Relaxed structures from a DFT study of V on Ru's site at the prismatic ⟨a⟩ edge dislocation in Ru (P63/mmc)

They can include metastable forms and reference structures, such as a clean host or a free molecule. Learned potentials proposed many of the starting structures, and made any amorphous part.

The defect in the dipole's cell (Ru647V), relaxed in PBEsol with the first 424 atoms held:
648
Lattice="36.5623 0 0 1.2785 27.9945 0 0 0 8.4954" pbc="T T T"
Ru 30.333 1.317 0.001
Ru 33.139 1.44 0.001
Ru 16.396 1.511 0.001
Ru 13.59 1.647 0.001
Ru 35.95 1.571 0.001
Ru 2.203 1.706 0.001
Ru 5.069 1.844 0.001
Ru 10.767 1.772 0.001
Ru 7.897 1.909 0.001
Ru 26.142 3.534 0.001
Ru 20.654 3.629 0.001
Ru 23.401 3.554 0.001
Ru 28.887 3.576 0.001
Ru 17.89 3.741 0.001
Ru 31.65 3.666 0.001
Ru 34.426 3.784 0.001
Ru 0.657 3.914 0.001
Ru 15.121 3.865 0.001
Ru 12.313 3.998 0.001
Ru 3.474 4.056 0.001
Ru 9.509 4.143 0.001
Ru 6.395 4.243 0.001
Ru 22.066 5.915 0.001
Ru 24.777 5.869 0.001
Ru 27.488 5.876 0.001
Ru 30.207 5.932 0.001
Ru 19.352 6 0.001
Ru 32.933 6.026 0.001
Ru 16.627 6.112 0.001
Ru 35.669 6.143 0.001
Ru 13.882 6.231 0.001
Ru 1.887 6.271 0.001
Ru 4.671 6.44 0
Ru 8.126 6.424 0.002
Ru 11.076 6.373 0.001
Ru 23.445 8.224 0.001
Ru 26.122 8.202 0.002
Ru 28.802 8.229 0.001
Ru 20.774 8.295 0.001
Ru 31.477 8.304 0.001
Ru 18.115 8.397 0.001
Ru 34.137 8.417 0.001
Ru 15.479 8.521 0.001
Ru 36.764 8.554 0.001
Ru 2.775 8.739 0.001
Ru 12.884 8.674 0.001
Ru 5.314 8.927 0
Ru 10.343 8.872 0.001
Ru 7.816 8.973 0
Ru 30.089 10.6 0.002
Ru 19.509 10.702 0.001
Ru 32.725 10.705 0.001
Ru 16.89 10.828 0.001
Ru 35.343 10.842 0.001
Ru 1.378 11.002 0.001
Ru 14.286 10.968 0.001
Ru 11.699 11.111 0
Ru 3.963 11.15 0
Ru 9.12 11.232 0
Ru 6.54 11.268 0
Ru 33.964 13.14 0.001
Ru 15.657 13.281 0.001
Ru 36.562 13.297 0.001
Ru 2.6 13.446 0.001
Ru 13.059 13.422 0.001
Ru 10.453 13.534 0
Ru 5.211 13.555 0
Ru 7.834 13.588 0
Ru 35.2 15.591 0.001
Ru 1.245 15.732 0.001
Ru 14.404 15.726 0.001
Ru 3.868 15.844 0.001
Ru 11.784 15.834 0.001
Ru 6.508 15.903 0
Ru 9.151 15.898 0
Ru 36.43 18.025 0.001
Ru 2.503 18.141 0.001
Ru 13.133 18.141 0.001
Ru 5.159 18.216 0.001
Ru 7.822 18.243 0
Ru 10.483 18.217 0.001
Ru 1.092 20.422 0.001
Ru 3.776 20.514 0.001
Ru 11.845 20.524 0.001
Ru 6.469 20.566 0.001
Ru 9.158 20.57 0.001
Ru 36.162 22.677 0.001
Ru 2.343 22.786 0.001
Ru 13.249 22.813 0.001
Ru 5.077 22.868 0.001
Ru 7.804 22.904 0.001
Ru 10.526 22.884 0.001
Ru 34.643 24.894 0.001
Ru 37.432 25.022 0.001
Ru 3.651 25.136 0.001
Ru 14.694 25.067 0.001
Ru 6.417 25.216 0.001
Ru 9.171 25.229 0.001
Ru 11.925 25.176 0.001
Ru 33.114 27.098 0.001
Ru 35.924 27.229 0.001
Ru 16.175 27.292 0.001
Ru 2.173 27.36 0.001
Ru 13.38 27.418 0.001
Ru 4.981 27.483 0.001
Ru 10.567 27.534 0.001
Ru 7.786 27.562 0.001
Ru 31.766 0.639 2.125
Ru 14.957 0.839 2.125
Ru 34.579 0.771 2.125
Ru 0.827 0.902 2.125
Ru 3.659 1.037 2.125
Ru 12.157 0.965 2.125
Ru 6.496 1.134 2.125
Ru 9.307 1.102 2.125
Ru 22.014 2.82 2.125
Ru 24.768 2.768 2.125
Ru 27.522 2.782 2.125
Ru 19.245 2.928 2.125
Ru 30.288 2.863 2.125
Ru 16.472 3.05 2.125
Ru 33.07 2.978 2.125
Ru 35.86 3.106 2.125
Ru 2.108 3.243 2.125
Ru 13.678 3.187 2.125
Ru 10.872 3.315 2.124
Ru 4.968 3.399 2.125
Ru 7.934 3.515 2.124
Ru 23.413 5.112 2.125
Ru 26.134 5.093 2.125
Ru 28.861 5.13 2.125
Ru 20.689 5.183 2.125
Ru 31.595 5.213 2.125
Ru 17.957 5.288 2.125
Ru 34.339 5.323 2.125
Ru 0.541 5.446 2.125
Ru 15.217 5.404 2.125
Ru 12.43 5.527 2.125
Ru 3.346 5.568 2.125
Ru 6.318 5.638 2.125
Ru 9.603 5.611 2.124
Ru 24.779 7.427 2.125
Ru 27.469 7.432 2.125
Ru 22.092 7.472 2.125
Ru 30.161 7.484 2.125
Ru 19.414 7.556 2.125
Ru 32.845 7.577 2.125
Ru 16.748 7.666 2.125
Ru 35.508 7.695 2.125
Ru 1.57 7.84 2.125
Ru 14.112 7.795 2.125
Ru 4.108 8.04 2.125
Ru 6.596 8.019 2.122
Ru 11.534 7.96 2.124
Ru 9.025 8.075 2.125
Ru 28.778 9.782 2.125
Ru 20.803 9.855 2.125
Ru 31.433 9.858 2.125
Ru 18.169 9.961 2.125
Ru 34.069 9.974 2.125
Ru 15.552 10.085 2.125
Ru 36.681 10.11 2.125
Ru 12.957 10.219 2.124
Ru 2.706 10.267 2.124
Ru 5.28 10.43 2.124
Ru 10.38 10.374 2.124
Ru 7.823 10.495 2.124
Ru 32.691 12.267 2.125
Ru 16.926 12.399 2.125
Ru 35.298 12.409 2.125
Ru 14.328 12.541 2.125
Ru 1.331 12.571 2.125
Ru 3.927 12.704 2.124
Ru 11.735 12.678 2.124
Ru 6.529 12.803 2.124
Ru 9.135 12.777 2.124
Ru 36.534 14.86 2.125
Ru 2.579 14.997 2.124
Ru 13.073 14.981 2.124
Ru 5.198 15.096 2.124
Ru 7.83 15.126 2.124
Ru 10.457 15.081 2.124
Ru 1.212 17.295 2.125
Ru 14.427 17.294 2.125
Ru 3.847 17.399 2.124
Ru 11.796 17.395 2.124
Ru 6.497 17.454 2.124
Ru 9.149 17.451 2.124
Ru 36.362 19.583 2.125
Ru 2.46 19.695 2.125
Ru 13.163 19.7 2.124
Ru 5.136 19.769 2.124
Ru 7.815 19.795 2.124
Ru 10.493 19.772 2.124
Ru 1.005 21.973 2.125
Ru 3.73 22.066 2.125
Ru 6.45 22.121 2.124
Ru 9.16 22.127 2.124
Ru 11.872 22.081 2.124
Ru 36.076 24.216 2.125
Ru 2.289 24.333 2.125
Ru 5.052 24.422 2.124
Ru 10.537 24.442 2.125
Ru 13.284 24.367 2.125
Ru 7.796 24.463 2.124
Ru 34.553 26.429 2.125
Ru 14.748 26.611 2.125
Ru 37.363 26.559 2.125
Ru 3.606 26.682 2.125
Ru 11.949 26.733 2.125
Ru 6.4 26.777 2.125
Ru 9.174 26.795 2.124
Ru 30.333 1.317 4.249
Ru 33.139 1.44 4.249
Ru 16.396 1.511 4.249
Ru 13.59 1.647 4.249
Ru 35.95 1.571 4.249
Ru 2.203 1.706 4.249
Ru 5.069 1.844 4.248
Ru 10.767 1.772 4.249
Ru 7.897 1.909 4.248
Ru 26.142 3.534 4.249
Ru 20.654 3.629 4.249
Ru 23.401 3.554 4.249
Ru 28.887 3.576 4.249
Ru 17.89 3.741 4.249
Ru 31.65 3.666 4.249
Ru 34.426 3.784 4.249
Ru 0.657 3.914 4.249
Ru 15.121 3.864 4.249
Ru 12.313 3.998 4.249
Ru 3.474 4.056 4.248
Ru 9.509 4.143 4.249
Ru 6.395 4.243 4.249
Ru 22.066 5.915 4.249
Ru 24.777 5.869 4.249
Ru 27.488 5.876 4.249
Ru 30.207 5.932 4.249
Ru 19.352 6 4.249
Ru 32.933 6.026 4.249
Ru 16.627 6.112 4.249
Ru 35.669 6.143 4.249
Ru 13.882 6.231 4.248
Ru 1.887 6.271 4.248
Ru 4.671 6.439 4.248
Ru 8.126 6.424 4.25
Ru 11.076 6.373 4.249
Ru 23.445 8.224 4.249
Ru 26.122 8.202 4.249
Ru 28.802 8.229 4.249
Ru 20.774 8.295 4.249
Ru 31.477 8.304 4.249
Ru 18.115 8.397 4.249
Ru 34.137 8.417 4.249
Ru 15.479 8.521 4.249
Ru 36.764 8.554 4.249
Ru 2.775 8.739 4.248
Ru 12.884 8.674 4.248
Ru 5.314 8.927 4.248
Ru 10.343 8.872 4.249
Ru 7.816 8.973 4.247
Ru 30.089 10.6 4.249
Ru 19.509 10.702 4.249
Ru 32.725 10.705 4.249
Ru 16.89 10.828 4.249
Ru 35.343 10.842 4.249
Ru 1.378 11.002 4.248
Ru 14.286 10.968 4.249
Ru 11.699 11.111 4.248
Ru 3.963 11.15 4.248
Ru 9.12 11.232 4.248
Ru 6.54 11.268 4.248
Ru 33.964 13.14 4.249
Ru 15.657 13.281 4.249
Ru 36.562 13.297 4.249
Ru 2.6 13.446 4.248
Ru 13.059 13.422 4.248
Ru 10.453 13.534 4.248
Ru 5.211 13.555 4.248
Ru 7.834 13.588 4.248
Ru 35.2 15.591 4.249
Ru 1.245 15.732 4.248
Ru 14.404 15.726 4.248
Ru 3.868 15.844 4.248
Ru 11.784 15.834 4.248
Ru 6.508 15.903 4.248
Ru 9.151 15.898 4.248
Ru 36.43 18.025 4.249
Ru 2.503 18.141 4.248
Ru 13.133 18.141 4.248
Ru 5.159 18.216 4.248
Ru 7.822 18.243 4.248
Ru 10.483 18.217 4.248
Ru 1.092 20.422 4.249
Ru 3.776 20.514 4.248
Ru 11.845 20.524 4.248
Ru 6.469 20.566 4.248
Ru 9.158 20.57 4.248
Ru 36.162 22.677 4.249
Ru 2.343 22.786 4.249
Ru 13.249 22.813 4.248
Ru 5.077 22.868 4.248
Ru 7.804 22.904 4.248
Ru 10.526 22.884 4.248
Ru 34.643 24.894 4.249
Ru 37.432 25.022 4.249
Ru 3.651 25.136 4.249
Ru 14.694 25.067 4.249
Ru 6.417 25.216 4.248
Ru 9.171 25.229 4.248
Ru 11.925 25.176 4.248
Ru 33.114 27.098 4.249
Ru 35.924 27.229 4.249
Ru 16.175 27.292 4.249
Ru 2.173 27.36 4.249
Ru 13.38 27.418 4.249
Ru 4.981 27.483 4.249
Ru 10.567 27.534 4.248
Ru 7.786 27.562 4.248
Ru 31.766 0.639 6.373
Ru 14.957 0.839 6.372
Ru 34.579 0.771 6.373
Ru 0.827 0.902 6.372
Ru 3.659 1.037 6.372
Ru 12.157 0.965 6.373
Ru 6.496 1.134 6.372
Ru 9.307 1.102 6.372
Ru 22.014 2.82 6.373
Ru 24.768 2.768 6.373
Ru 27.522 2.782 6.373
Ru 19.245 2.928 6.373
Ru 30.288 2.863 6.373
Ru 16.472 3.05 6.373
Ru 33.07 2.978 6.373
Ru 35.86 3.106 6.372
Ru 2.108 3.243 6.372
Ru 13.678 3.187 6.373
Ru 10.872 3.315 6.372
Ru 4.968 3.399 6.372
Ru 7.934 3.515 6.372
Ru 23.413 5.112 6.373
Ru 26.134 5.093 6.373
Ru 28.861 5.13 6.373
Ru 20.689 5.183 6.373
Ru 31.595 5.213 6.373
Ru 17.957 5.288 6.373
Ru 34.339 5.323 6.372
Ru 0.541 5.446 6.372
Ru 15.217 5.404 6.373
Ru 12.43 5.527 6.373
Ru 3.346 5.568 6.373
Ru 6.318 5.638 6.373
Ru 9.602 5.611 6.372
Ru 24.779 7.427 6.373
Ru 27.469 7.432 6.373
Ru 22.092 7.472 6.373
Ru 30.161 7.484 6.373
Ru 19.414 7.556 6.373
Ru 32.845 7.577 6.372
Ru 16.748 7.666 6.373
Ru 35.508 7.695 6.373
Ru 1.57 7.84 6.373
Ru 14.112 7.795 6.372
Ru 4.108 8.04 6.372
Ru 6.596 8.019 6.37
Ru 11.534 7.96 6.372
Ru 9.025 8.075 6.372
Ru 28.778 9.782 6.373
Ru 20.803 9.855 6.373
Ru 31.433 9.858 6.373
Ru 18.169 9.961 6.373
Ru 34.069 9.974 6.373
Ru 15.552 10.085 6.372
Ru 36.681 10.11 6.372
Ru 12.957 10.219 6.372
Ru 2.706 10.267 6.372
Ru 5.28 10.43 6.371
Ru 10.38 10.374 6.372
Ru 7.823 10.495 6.371
Ru 32.691 12.267 6.373
Ru 16.926 12.399 6.372
Ru 35.298 12.409 6.372
Ru 14.328 12.541 6.372
Ru 1.331 12.571 6.372
Ru 3.927 12.704 6.372
Ru 11.735 12.678 6.372
Ru 6.529 12.803 6.371
Ru 9.135 12.777 6.371
Ru 36.534 14.86 6.372
Ru 2.579 14.997 6.372
Ru 13.073 14.981 6.372
Ru 5.198 15.096 6.371
Ru 7.83 15.126 6.372
Ru 10.457 15.081 6.371
Ru 1.212 17.295 6.372
Ru 14.427 17.294 6.372
Ru 3.847 17.399 6.372
Ru 11.796 17.395 6.372
Ru 6.497 17.454 6.372
Ru 9.149 17.451 6.372
Ru 36.362 19.583 6.372
Ru 2.46 19.695 6.372
Ru 13.163 19.7 6.372
Ru 5.136 19.769 6.372
Ru 7.815 19.795 6.372
Ru 10.493 19.772 6.372
Ru 1.005 21.973 6.372
Ru 3.73 22.066 6.372
Ru 6.45 22.121 6.372
Ru 9.16 22.127 6.372
Ru 11.872 22.081 6.372
Ru 36.076 24.216 6.373
Ru 2.289 24.333 6.372
Ru 5.052 24.422 6.372
Ru 10.537 24.442 6.372
Ru 13.284 24.367 6.372
Ru 7.796 24.463 6.372
Ru 34.553 26.429 6.373
Ru 14.748 26.611 6.372
Ru 37.363 26.559 6.372
Ru 3.606 26.682 6.372
Ru 11.949 26.733 6.372
Ru 6.4 26.777 6.372
Ru 9.174 26.795 6.372
Ru 24.766 1.2 0.001
Ru 27.541 1.221 0.001
Ru 21.993 1.259 0.001
Ru 19.192 1.383 0.001
Ru 24.788 10.544 0.001
Ru 27.44 10.545 0.001
Ru 22.142 10.601 0.001
Ru 23.478 12.909 0.002
Ru 26.107 12.867 0.002
Ru 28.737 12.906 0.002
Ru 20.863 13.013 0.002
Ru 31.356 13.006 0.001
Ru 18.256 13.144 0.001
Ru 24.799 15.216 0.002
Ru 27.403 15.202 0.002
Ru 22.198 15.316 0.002
Ru 30.006 15.302 0.002
Ru 32.602 15.434 0.001
Ru 19.607 15.451 0.001
Ru 17.01 15.596 0.001
Ru 26.089 17.509 0.002
Ru 23.553 17.587 0.002
Ru 28.641 17.582 0.002
Ru 31.22 17.739 0.002
Ru 20.982 17.775 0.001
Ru 18.385 17.909 0.001
Ru 33.811 17.891 0.001
Ru 15.769 18.034 0.001
Ru 22.439 20.033 0.002
V 24.896 19.987 0.001
Ru 27.267 19.966 0.002
Ru 29.797 19.974 0.001
Ru 19.834 20.199 0.001
Ru 32.346 20.164 0.001
Ru 17.199 20.328 0.001
Ru 34.989 20.304 0.001
Ru 14.524 20.439 0.001
Ru 27.667 22.328 0.001
Ru 24.364 22.353 0.001
Ru 30.602 22.435 0.001
Ru 21.523 22.459 0.001
Ru 18.727 22.591 0.001
Ru 33.405 22.552 0.001
Ru 15.984 22.706 0.001
Ru 26.042 24.468 0.002
Ru 28.976 24.606 0.001
Ru 23.071 24.675 0.002
Ru 20.265 24.804 0.001
Ru 31.841 24.758 0.001
Ru 17.47 24.944 0.001
Ru 24.641 26.883 0.001
Ru 27.443 26.863 0.001
Ru 21.792 27.021 0.001
Ru 30.287 26.962 0.001
Ru 18.985 27.154 0.001
Ru 26.153 0.435 2.126
Ru 23.376 0.457 2.126
Ru 28.961 0.517 2.124
Ru 20.562 0.575 2.123
Ru 17.765 0.702 2.124
Ru 23.453 9.778 2.125
Ru 26.115 9.754 2.125
Ru 24.786 12.097 2.125
Ru 27.43 12.096 2.126
Ru 22.152 12.161 2.126
Ru 30.068 12.157 2.125
Ru 19.533 12.268 2.125
Ru 26.102 14.407 2.125
Ru 28.724 14.446 2.126
Ru 23.481 14.456 2.126
Ru 20.875 14.567 2.126
Ru 31.333 14.558 2.125
Ru 18.278 14.714 2.125
Ru 33.934 14.705 2.125
Ru 15.679 14.851 2.125
Ru 27.388 16.734 2.122
Ru 24.81 16.76 2.124
Ru 22.231 16.877 2.125
Ru 29.963 16.858 2.124
Ru 19.649 17.027 2.125
Ru 32.553 17 2.125
Ru 17.046 17.167 2.125
Ru 35.152 17.159 2.125
Ru 26.094 19.026 2.144
Ru 23.595 19.102 2.129
Ru 28.602 19.081 2.122
Ru 21.056 19.32 2.123
Ru 31.146 19.27 2.125
Ru 33.726 19.449 2.123
Ru 18.46 19.472 2.125
Ru 15.825 19.599 2.124
Ru 22.877 21.605 2.118
Ru 29.304 21.557 2.123
Ru 32.059 21.734 2.126
Ru 20.062 21.763 2.124
Ru 17.315 21.882 2.125
Ru 34.835 21.854 2.125
Ru 14.587 21.995 2.124
Ru 24.436 23.843 2.123
Ru 27.587 23.75 2.126
Ru 21.634 23.99 2.122
Ru 30.467 23.951 2.124
Ru 18.821 24.129 2.125
Ru 33.289 24.086 2.125
Ru 16.05 24.254 2.125
Ru 26.051 26.075 2.126
Ru 23.179 26.219 2.125
Ru 28.875 26.16 2.124
Ru 20.354 26.344 2.125
Ru 31.743 26.295 2.125
Ru 17.545 26.483 2.125
Ru 25.855 21.592 2.202
Ru 24.766 1.201 4.249
Ru 27.541 1.221 4.249
Ru 21.993 1.258 4.249
Ru 19.193 1.384 4.249
Ru 24.788 10.544 4.249
Ru 27.441 10.544 4.249
Ru 22.142 10.599 4.249
Ru 23.478 12.911 4.249
Ru 26.107 12.869 4.249
Ru 28.739 12.902 4.25
Ru 20.862 13.012 4.249
Ru 31.356 13.005 4.249
Ru 18.256 13.143 4.249
Ru 24.8 15.214 4.25
Ru 27.405 15.197 4.249
Ru 22.198 15.312 4.249
Ru 30.006 15.301 4.249
Ru 32.602 15.432 4.249
Ru 19.607 15.453 4.249
Ru 17.01 15.596 4.249
Ru 26.105 17.489 4.25
Ru 23.553 17.601 4.249
Ru 28.645 17.58 4.25
Ru 31.222 17.739 4.249
Ru 20.979 17.774 4.249
Ru 18.386 17.91 4.249
Ru 33.812 17.891 4.249
Ru 15.768 18.035 4.249
Ru 24.908 19.926 4.249
Ru 22.402 20.034 4.25
Ru 29.814 19.965 4.249
Ru 19.827 20.2 4.249
Ru 32.359 20.164 4.249
Ru 17.191 20.329 4.249
Ru 34.988 20.303 4.249
Ru 14.525 20.439 4.248
Ru 24.31 22.39 4.249
Ru 27.709 22.35 4.248
Ru 30.603 22.436 4.249
Ru 21.517 22.463 4.249
Ru 18.724 22.59 4.249
Ru 33.406 22.553 4.249
Ru 15.984 22.707 4.249
Ru 26.032 24.457 4.25
Ru 28.988 24.618 4.249
Ru 23.066 24.682 4.249
Ru 20.267 24.804 4.249
Ru 31.839 24.758 4.249
Ru 17.469 24.944 4.249
Ru 24.64 26.883 4.249
Ru 27.445 26.861 4.249
Ru 21.783 27.029 4.249
Ru 30.288 26.966 4.249
Ru 18.985 27.154 4.249
Ru 27.32 19.985 4.251
Ru 25.855 21.592 6.295
Ru 26.153 0.435 6.373
Ru 23.376 0.457 6.373
Ru 28.961 0.517 6.373
Ru 20.562 0.575 6.374
Ru 17.766 0.702 6.373
Ru 23.453 9.778 6.373
Ru 26.115 9.754 6.373
Ru 24.786 12.097 6.373
Ru 27.43 12.096 6.373
Ru 22.152 12.161 6.372
Ru 30.068 12.157 6.373
Ru 19.533 12.268 6.373
Ru 26.102 14.407 6.374
Ru 28.724 14.446 6.373
Ru 23.481 14.456 6.372
Ru 20.875 14.568 6.373
Ru 31.333 14.558 6.373
Ru 18.278 14.714 6.373
Ru 33.934 14.705 6.373
Ru 15.679 14.852 6.372
Ru 27.388 16.734 6.377
Ru 24.81 16.76 6.375
Ru 22.231 16.876 6.373
Ru 29.963 16.858 6.375
Ru 19.649 17.027 6.373
Ru 32.552 17.001 6.373
Ru 17.046 17.167 6.372
Ru 35.152 17.159 6.373
Ru 26.094 19.026 6.355
Ru 23.595 19.102 6.369
Ru 28.602 19.081 6.377
Ru 21.056 19.32 6.375
Ru 31.146 19.27 6.373
Ru 33.725 19.449 6.375
Ru 18.46 19.472 6.373
Ru 15.825 19.6 6.374
Ru 22.877 21.605 6.379
Ru 29.304 21.557 6.376
Ru 32.059 21.734 6.372
Ru 20.062 21.762 6.374
Ru 17.315 21.882 6.372
Ru 34.835 21.854 6.373
Ru 14.587 21.995 6.373
Ru 27.587 23.75 6.372
Ru 24.436 23.843 6.374
Ru 21.634 23.99 6.375
Ru 30.467 23.951 6.374
Ru 18.821 24.129 6.372
Ru 33.289 24.086 6.373
Ru 16.05 24.254 6.373
Ru 26.051 26.075 6.372
Ru 23.179 26.219 6.373
Ru 28.875 26.16 6.374
Ru 20.355 26.344 6.372
Ru 31.743 26.294 6.373
Ru 17.546 26.484 6.372
